Relaxed structures: amorphous La29Pb14Te57 oxide

A learned potential made each cell by melting and quenching, and DFT then relaxed it at 0 K.

A cell of the glass, with its volume free (La10O62Pb5Te21), relaxed in r2SCAN+rVV10:
98
Lattice="11.9499 0 0 0 11.9499 0 0 0 11.9499" pbc="T T T"
O 5.795 0.623 0.612
O 1.131 1.602 0.638
O 3.629 2.625 0.573
O 11.128 3.983 0.562
O 1.192 8.3 0.723
Te 1.962 3.373 0.869
O 2.318 5.911 1.019
O 8.588 10.003 1.003
O 9.003 2.105 1.097
O 5.153 6.204 1.114
O 8.024 7.187 1.18
Te 4.937 11.044 1.212
O 3.148 11.51 1.3
Te 2.756 7.636 1.57
La 10.995 9.288 1.601
O 11.334 11.67 1.598
Te 7.502 8.783 1.948
O 6.602 2.808 2.13
Te 10.526 3.197 2.151
Te 7.752 1.325 2.35
La 6.985 5.179 2.432
O 11.272 7.045 2.385
O 9.227 4.483 2.529
La 1.392 0.049 2.963
O 0.616 9.881 3.156
O 5.337 11.734 3.155
O 11.718 4.55 3.327
O 8.922 8.842 3.293
O 2.467 7.376 3.417
O 4.822 4.773 3.77
Te 10.67 6.067 3.83
O 6.951 7.236 3.821
O 4.727 9.094 3.812
O 8.684 1.82 3.873
O 1.229 2.23 3.926
O 2.981 11.056 4.615
Te 4.836 10.708 4.694
La 4.534 6.944 4.862
Te 1.407 3.717 5.042
Te 8.12 8.169 5.031
La 1.111 8.798 5.034
O 7.074 4.331 5.059
Te 5.32 3.612 5.195
O 11.801 6.703 5.209
O 7.155 9.719 5.262
O 0.504 11.717 5.524
O 10.658 9.574 5.716
Pb 8.927 3.089 5.957
O 11.738 3.822 5.999
O 3.11 8.009 6.274
Te 10.771 11.319 6.313
O 2.359 2.723 6.41
O 6.568 7.134 6.424
O 4.659 4.777 6.504
O 8.984 5.717 6.777
Pb 2.301 0.448 6.951
O 6.845 2.436 7.094
O 1.985 5.74 7.409
Te 7.229 5.686 7.464
O 0.81 8.342 7.497
La 11.3 5.831 7.647
O 11.542 11.1 7.997
Te 2.389 7.45 8.059
Pb 7.536 9.359 8.09
O 9.973 3.476 8.181
Te 11.655 2.357 8.275
O 5.227 9.776 8.433
Te 6.252 1.303 8.469
La 2.879 3.857 8.748
O 0.486 4.016 8.718
O 1.629 1.655 8.842
O 9.941 8.178 8.861
O 7.45 6.764 8.995
O 8.163 11.472 8.974
O 4.688 2.229 9.098
O 2.57 10.098 9.482
La 0.032 9.464 9.615
O 1.124 7.064 9.66
O 7.225 2.016 9.91
Te 4.242 9.361 9.938
O 11.044 1.885 9.999
O 10.299 5.757 10.018
Pb 9.347 3.518 10.43
O 4.662 4.94 10.43
Te 9.252 7.345 10.412
O 7.708 9.322 10.473
Pb 2.62 0.53 10.764
Te 8.214 11.106 10.845
O 4.798 10.826 10.992
O 10.125 10.926 10.95
O 1.753 3.996 11.08
O 0.629 11.399 11.087
Te 5.794 6.178 11.297
O 10.784 8.072 11.393
La 5.691 2.787 11.607
La 0.329 6.092 11.618
Te 11.279 0.587 11.846
O 7.032 4.815 11.776

A cell of the glass, with its volume free (La12O65Pb5Te21), relaxed in r2SCAN+rVV10:
103
Lattice="12.2136 0 0 0 12.2136 0 0 0 12.2136" pbc="T T T"
Te 9.863 3.098 0.094
O 0.679 4.371 0.114
O 11.46 7.329 0.35
O 7.989 3.124 0.51
O 0.147 1.653 0.77
Pb 4.896 3.641 0.77
O 9.453 10.161 0.8
O 7.445 8.329 0.906
O 2.717 2.642 1.346
O 9.775 1.201 1.373
O 2.019 11.358 1.553
O 8.981 5.755 1.65
O 1.637 6.771 1.703
O 6.122 10.939 1.734
Pb 7.632 1.087 1.934
Te 8.915 8.82 2.007
La 11.584 5.517 2.156
Te 3.359 0.119 2.397
Te 0.326 10.083 2.412
Te 3.347 6.824 2.503
O 3.591 4.998 2.787
O 11.591 11.629 2.82
O 9.739 3.574 2.873
Te 8.147 4.528 2.911
O 0.413 3.632 3.051
La 11.296 1.756 3.187
O 8.259 10.034 3.338
O 11.244 9.117 3.534
Te 6.141 10.615 3.573
O 4.064 11.066 3.654
O 2.32 0.938 3.755
O 5.674 8.831 3.767
O 1.479 9.964 3.884
La 2.374 3.356 4.017
O 11.844 6.19 4.231
O 2.792 7.217 4.248
O 8.927 5.543 4.347
O 9.015 0.673 4.383
O 7.454 3.073 4.592
O 6.376 6.023 4.667
Te 7.948 7.146 5.08
La 10.32 10.866 5.071
La 0.641 7.989 5.172
O 11.968 0.601 5.321
O 10.265 2.759 5.443
Te 8.531 1.993 5.701
La 4.698 7.913 5.742
La 2.122 11.386 5.768
O 0.801 3.113 5.956
O 3.93 3.129 6.031
La 10.873 5.036 6.002
O 9.596 7.083 6.177
O 4.057 0.31 6.385
O 2.588 8.867 6.439
O 12.156 10.078 6.454
La 6.079 4.508 6.583
O 5.513 9.961 6.63
O 3.822 5.901 6.743
Te 11.981 1.785 6.817
O 0.974 6.081 6.778
O 7 7.184 6.777
O 8.877 9.993 6.855
O 8.406 4.127 6.993
O 6.104 2.117 7.261
O 10.161 0.009 7.401
Te 4.265 1.837 7.408
O 1.107 0.641 7.563
Te 2.346 5.092 7.585
Te 8.534 11.415 8.056
Pb 8.744 7.858 8.226
O 10.665 4.764 8.369
Te 2.286 8.768 8.373
Te 5.208 10.254 8.445
O 2.312 10.634 8.35
O 4.2 8.5 8.539
Pb 12.067 11.042 8.485
O 4.964 4.248 8.832
Te 9.012 4.104 8.906
O 6.862 9.546 9.01
O 8.008 5.684 9.23
O 2.455 6.118 9.174
O 9.242 10.829 9.687
O 6.307 12.119 9.819
O 11.959 7.571 9.927
Te 4.726 5.549 10.159
Te 6.778 1.463 10.724
O 2.201 8.989 10.74
O 10.015 1.841 10.92
O 9.244 8.094 10.931
O 9.612 4.551 11.017
O 5.052 9.664 11.015
Te 11.05 8.572 11.199
O 3.469 4.635 11.291
O 6.078 5.002 11.394
La 1.485 6.419 11.371
La 7.367 10.231 11.416
O 5.23 1.745 11.722
La 8.063 6.181 11.731
O 7.662 0.327 11.99
O 3.785 7.273 12.002
Te 3.589 9.144 12.021
Pb 10.794 12.199 12.042
Te 1.475 2.665 12.155

A cell of the glass, with its volume free (La10O62Pb5Te21), relaxed in r2SCAN+rVV10:
98
Lattice="11.8708 0 0 0 11.8708 0 0 0 11.8708" pbc="T T T"
O 1.909 6.497 0.273
O 9.492 10.463 0.257
O 10.108 2.371 0.416
O 6.678 7.778 0.405
O 3.489 0.549 0.475
Te 8.373 1.606 0.552
Pb 2.505 10.305 0.64
O 11.664 9.04 0.786
Pb 2.676 3.067 0.884
La 6.165 4.228 0.991
Te 3.63 6.715 0.975
O 6.335 0.266 1.241
La 11.758 6.757 1.487
O 9.129 6.893 1.478
O 4.77 2.495 1.633
O 4.456 10.19 1.763
O 3.734 5.059 1.927
Te 4.641 0.575 2.014
O 7.989 2.783 1.985
Te 7.382 10.438 2.317
O 0.605 4.647 2.474
La 10.65 10.442 2.534
O 8.653 11.81 2.658
O 11.71 0.784 2.868
La 10.382 3.037 2.878
O 2.275 11.201 2.934
O 2.267 2.194 3.023
O 6.618 5.423 3.026
O 10.986 7.918 3.448
O 8.548 9.388 3.535
O 5.053 7.59 3.606
O 1.893 8.245 3.552
O 6.229 10.744 3.775
Te 1.446 0.727 3.879
La 8.597 6.914 3.96
La 4.046 9.562 3.995
Te 1.536 4.439 4.136
O 9.724 4.919 4.091
Te 5.297 5.826 4.321
O 0.048 10.21 4.534
O 0.197 3.264 4.727
Te 0.439 8.371 4.735
O 9.793 2.017 5.004
O 0.724 5.899 5.041
Te 7.627 3.099 5.112
O 5.846 3.813 5.312
O 6.621 6.466 5.51
O 7.045 1.42 5.704
La 7.614 10.974 5.773
O 4.771 11.299 5.996
Te 10.949 0.945 6.123
O 9.922 6.958 6.11
O 2.175 2.306 6.301
La 10.661 4.59 6.324
Pb 4.784 1.988 6.503
O 4.671 8.746 6.567
O 9.64 11.603 6.598
O 8.286 3.823 6.746
O 7.924 8.709 6.777
O 2.466 10.236 7.263
O 10.954 2.287 7.448
Te 4.361 10.333 7.534
Pb 1.623 7.235 7.61
O 0.934 4.535 7.737
Te 9.414 7.925 7.657
La 6.086 7.164 7.758
Te 1.9 2.912 7.999
O 3.581 3.889 7.956
O 6.956 11.294 8.022
O 0.362 0.054 8.117
O 8.377 6.553 8.455
O 6.044 2.232 8.637
O 11.389 6.539 8.578
O 3.711 6.718 8.563
O 0.624 9.034 8.841
O 3.585 1.019 8.869
Te 1.419 10.708 9.028
O 5.723 5.112 9.111
La 7.797 3.814 9.168
O 8.862 1.255 9.329
O 10.203 4.118 9.296
O 9.381 10.324 9.322
Te 3.906 5.098 9.591
O 6.345 8.663 9.608
Te 7.941 11.481 9.589
Pb 11.059 1.57 9.75
Te 11.573 5.228 9.894
Te 4.998 1.486 10.018
O 4.379 3.126 10.739
O 11.856 11.032 10.67
Te 10.684 9.566 10.989
O 4.008 8.652 11.209
O 7.253 2.677 11.265
O 10.642 6.153 11.28
Te 5.776 9.214 11.297
O 7.811 5.32 11.357
O 4.688 5.896 11.492
Te 8.461 7.026 11.598

A cell of the glass, with its volume free (La10O63Pb6Te21), relaxed in r2SCAN+rVV10:
100
Lattice="12.0049 0 0 0 12.0049 0 0 0 12.0049" pbc="T T T"
O 6.449 6.792 0.026
O 2.145 1.783 0.141
Pb 9.146 5.109 0.113
O 2.781 11.264 0.077
O 9.82 10.249 0.226
Pb 8.842 0.279 0.45
O 0.619 6.247 0.516
O 10.161 7.661 0.452
La 2.476 4.554 0.703
O 0.226 9.091 0.735
O 4.806 0.903 0.802
O 5.727 9.747 0.767
La 5.854 3.076 1.01
La 2.799 9.256 1.358
Te 3.102 0.963 1.603
O 4.766 5.245 1.566
Te 10.501 9.284 1.658
O 7.427 4.943 1.896
Te 6.174 6.41 1.921
O 8.087 8.91 1.859
O 7.289 11.607 2.125
Te 11.147 2.612 2.195
O 3.487 2.792 2.219
O 10.023 4.218 2.235
O 0.632 3.806 2.288
Te 6.532 9.89 2.44
O 10.793 11.355 2.461
O 1.444 10.774 2.551
O 4.19 7.753 2.781
O 7.403 2.254 2.917
Pb 11.878 6.049 2.86
O 1.533 7.896 2.932
O 4.267 10.705 2.936
O 0.724 1.403 2.991
O 2.39 5.442 3.236
Te 0.264 11.613 3.651
O 10.364 2.31 3.937
Te 2.863 7.15 3.997
Te 7.742 0.812 4.079
La 8.473 4.199 4.166
O 6.533 5.742 4.179
La 2.22 3.208 4.304
O 11.465 9.495 4.569
O 2.823 0.349 4.816
O 6.04 0.505 4.807
Te 3.916 10.819 4.79
O 0.297 4.61 4.944
O 2.598 9.477 4.986
O 4.512 3.868 5.055
O 9.962 6.152 5.055
Pb 9.164 8.312 5.128
O 8.066 2.09 5.522
Te 5.438 5.391 5.699
O 0.8 7.212 5.654
O 0.952 1.948 6.037
Te 0.357 8.969 6.125
Pb 10.537 1.789 6.158
Te 11.287 5.398 6.281
O 10.094 3.904 6.446
O 6.838 4.375 6.41
La 5.833 2.175 6.698
O 10.65 8.471 6.848
Te 1.933 0.756 7.118
O 7.941 7.992 7.121
O 3.502 1.796 7.192
Te 5.625 9 7.594
O 4.267 4.747 7.698
O 1.547 4.574 7.859
Te 2.804 5.951 7.915
O 4.01 9.916 8.032
Te 9.126 7.264 8.436
O 5.123 7.384 8.352
O 6.82 0.865 8.589
O 1.198 1.465 8.736
Pb 8.409 11.093 8.744
O 5.879 3.243 8.994
O 6.583 9.761 9.032
La 3.146 3.065 9.426
O 9.453 8.792 9.465
Te 2.823 8.906 9.572
O 1.716 10.467 9.613
O 7.8 6.718 9.674
Te 7.41 2.466 9.791
O 3.129 5.899 9.761
Te 11.524 3.887 9.88
O 3.405 0.659 9.952
La 5.66 5.594 10.062
O 11.093 5.706 10.061
Te 1.749 0.168 10.733
O 1.202 3.831 10.712
O 4.221 9.295 10.705
O 7.782 11.045 10.872
La 5.334 11.465 10.897
O 7.263 4.005 11.101
O 6.737 1.502 11.261
O 10.478 3.247 11.306
O 4.253 3.867 11.31
O 1.995 8.161 11.266
Te 0.024 7.61 11.396
La 7.922 8.663 11.375

A cell of the glass, with its volume free (La12O65Pb5Te21), relaxed in r2SCAN+rVV10:
103
Lattice="12.0419 0 0 0 12.0419 0 0 0 12.0419" pbc="T T T"
O 3.004 2.126 0.109
O 0.276 9.746 0.168
O 4.578 7.502 0.399
La 2.583 8.997 0.753
O 6.91 9.753 0.869
O 6.125 5.377 0.97
O 3.249 11.566 0.963
O 8.286 0.749 1.054
O 8.882 7.951 1.08
O 10.489 3.024 1.539
O 0.416 0.718 1.618
La 7.784 3.729 1.656
O 1.196 3.8 1.799
Pb 3.532 3.439 2.019
La 6.23 7.628 2.024
La 5.944 11.666 2.027
O 2.06 7.134 2.326
Te 11.345 9.015 2.39
O 4.273 9.496 2.383
Te 11.521 4.27 2.536
O 10.222 10.539 2.463
O 6.284 2.057 2.747
O 9.454 5.219 2.898
O 0.944 9.797 2.889
Te 1.692 0.194 2.978
La 10.27 0.893 2.968
O 2.337 1.925 3.397
O 7.879 12.028 3.602
O 6.983 5.648 3.736
O 8.596 2.738 3.769
O 6.388 9.477 3.766
O 11.523 3.123 4.042
Te 1.556 6.555 4.014
O 4.788 7.342 3.975
Te 8.663 6.446 4.103
O 0.205 0.233 4.17
O 10.911 8.565 4.2
Te 4.526 9.202 4.235
O 4.822 11.843 4.242
O 2.782 5.081 4.269
Te 7.251 1.567 4.496
La 8.686 9.892 4.59
O 2.179 7.919 5.154
La 5.048 5.332 5.368
La 1.756 2.985 5.493
La 0.436 10.145 5.489
O 2.404 11.867 5.619
O 8.829 1.229 5.734
O 4.058 2.193 5.737
O 9.284 5.673 5.661
O 10.336 10.873 5.758
Te 4.179 0.331 5.939
O 7.766 7.894 5.926
La 9.868 3.324 5.979
O 0.23 4.794 6.142
O 6.996 4.041 6.432
O 7.402 10.535 6.551
O 11.737 1.964 6.684
Te 6.245 8.884 6.797
O 5.206 7.008 6.876
O 3.405 4.73 7.048
Pb 9.162 11.65 7.491
O 11.47 7.163 7.56
Pb 3.144 7.107 7.817
O 0.549 9.95 7.79
O 2.099 1.972 7.86
Te 0.044 5.41 7.901
La 8.858 6.968 7.901
O 10.297 4.787 8.039
O 9.892 9.119 8.131
O 4.632 9.694 8.109
Te 6.974 3.53 8.23
Te 0.385 1.302 8.307
O 8.57 2.554 8.255
O 7.003 8.448 8.452
Pb 3.552 3.483 8.814
O 7.71 5.042 9.035
Te 11.543 9.001 8.996
O 11.955 2.787 9.322
O 2.388 5.272 9.599
O 4.425 7.508 9.771
Te 5.103 9.273 9.895
O 10.887 10.65 9.955
La 9.782 3.653 10.157
O 9.636 7.514 10.514
O 11.44 5.446 10.665
O 9.895 1.319 10.83
O 3.602 10.008 10.775
O 0.94 0.178 10.891
Te 8.086 0.942 11.254
O 7.663 2.781 11.308
O 6.937 7.507 11.303
Te 3.637 0.431 11.419
Te 1.776 5.476 11.367
Te 5.268 6.063 11.413
O 1.663 7.302 11.35
Te 11.502 11.331 11.628
Te 8.121 8.911 11.67
O 5.458 0.608 11.894
Te 10.387 6.498 11.918
Pb 0.663 2.347 11.976
O 3.597 5.104 12.018
O 9.108 5.138 12.001

A cell of the glass, with its volume free (La10O62Pb5Te21), relaxed in r2SCAN+rVV10:
98
Lattice="12.0585 0 0 0 12.0585 0 0 0 12.0585" pbc="T T T"
La 11.848 10.096 0.104
Te 6.826 1.989 0.28
O 5.612 9.298 0.263
O 2.32 9.58 0.281
Te 10.207 1.579 0.439
O 6.16 0.205 0.475
O 8.698 6.531 0.607
O 10.078 11.774 0.578
O 1.724 3.122 0.666
Te 9.042 4.706 1.188
O 3.34 11.992 1.29
O 4.319 2.699 1.389
Te 3.046 8.234 1.417
O 8.997 2.292 1.688
Pb 6.689 6.939 1.656
O 11.475 1.482 2.014
O 7.621 10.094 2.14
O 7.46 4.792 2.201
O 1.587 7.542 2.33
La 1.912 1.516 2.391
Pb 11.35 7.301 2.4
La 5.249 11.064 2.395
O 11.82 9.838 2.542
O 3.713 9.299 2.767
O 11.969 5.255 3.383
O 8.249 7.721 3.481
Te 10.66 0.406 3.596
O 3.742 0.671 3.837
O 0.491 0.155 3.883
Te 8.003 9.567 3.894
O 1.962 3.32 3.964
O 6.383 0.424 4.111
Te 1.582 5.139 4.178
Te 0.361 9.887 4.349
O 6.179 9.524 4.35
Te 5.126 1.756 4.49
O 11.783 8.047 4.584
Te 8.386 5.768 4.668
O 10.495 1.681 4.93
O 6.578 6.005 4.994
O 10.811 10.661 4.979
O 8.342 4.054 5.75
Pb 0.535 2.043 5.929
Te 3.63 7.821 5.916
O 0.897 5.024 5.96
O 9.119 6.79 6.084
O 3.958 5.596 6.199
O 3.041 9.636 6.248
Pb 5.171 10.682 6.242
O 4.857 1.412 6.306
Te 5.518 4.605 6.582
La 11.481 7.012 6.704
O 7.608 10.232 6.991
O 2.242 7.278 7.115
O 5.092 8.231 7.06
Te 8.764 2.905 7.199
O 0.267 9.263 7.162
O 0.492 0.192 7.471
O 6.474 5.747 7.681
La 7.548 7.864 7.723
O 7.007 2.744 7.853
O 11.743 2.958 7.966
Te 10.922 10.232 8.041
O 2.387 2.312 8.083
La 2.26 4.916 8.056
Te 7.868 11.753 8.061
O 10.045 8.515 8.244
O 4.589 4.054 8.262
Pb 2.142 9.305 8.505
O 9.147 4.116 8.552
O 11.441 5.641 8.61
La 4.713 1.671 8.705
O 6.157 11.806 8.798
Te 1.258 1.049 8.96
O 2.736 11.891 9.054
O 8.865 10.997 9.436
Te 11.27 3.975 9.522
O 8.193 6.595 9.465
O 11.858 10.207 9.65
La 6.968 4.755 9.818
O 1.889 6.663 9.762
O 6.848 9.006 9.911
O 1.117 4.153 10.055
La 9.967 7.344 10.589
O 5.941 2.572 10.739
Te 5.291 8.372 10.709
O 3.364 1.535 10.965
O 5.773 6.628 11.23
O 11.301 5.398 11.319
O 8.323 1.207 11.4
Te 1.079 6.031 11.35
Te 3.058 11.603 11.54
O 8.356 4.034 11.641
O 0.227 7.734 11.682
La 8.009 10.673 11.71
O 1.247 11.977 11.679
O 9.722 9.228 11.772
Te 3.4 3.229 11.939
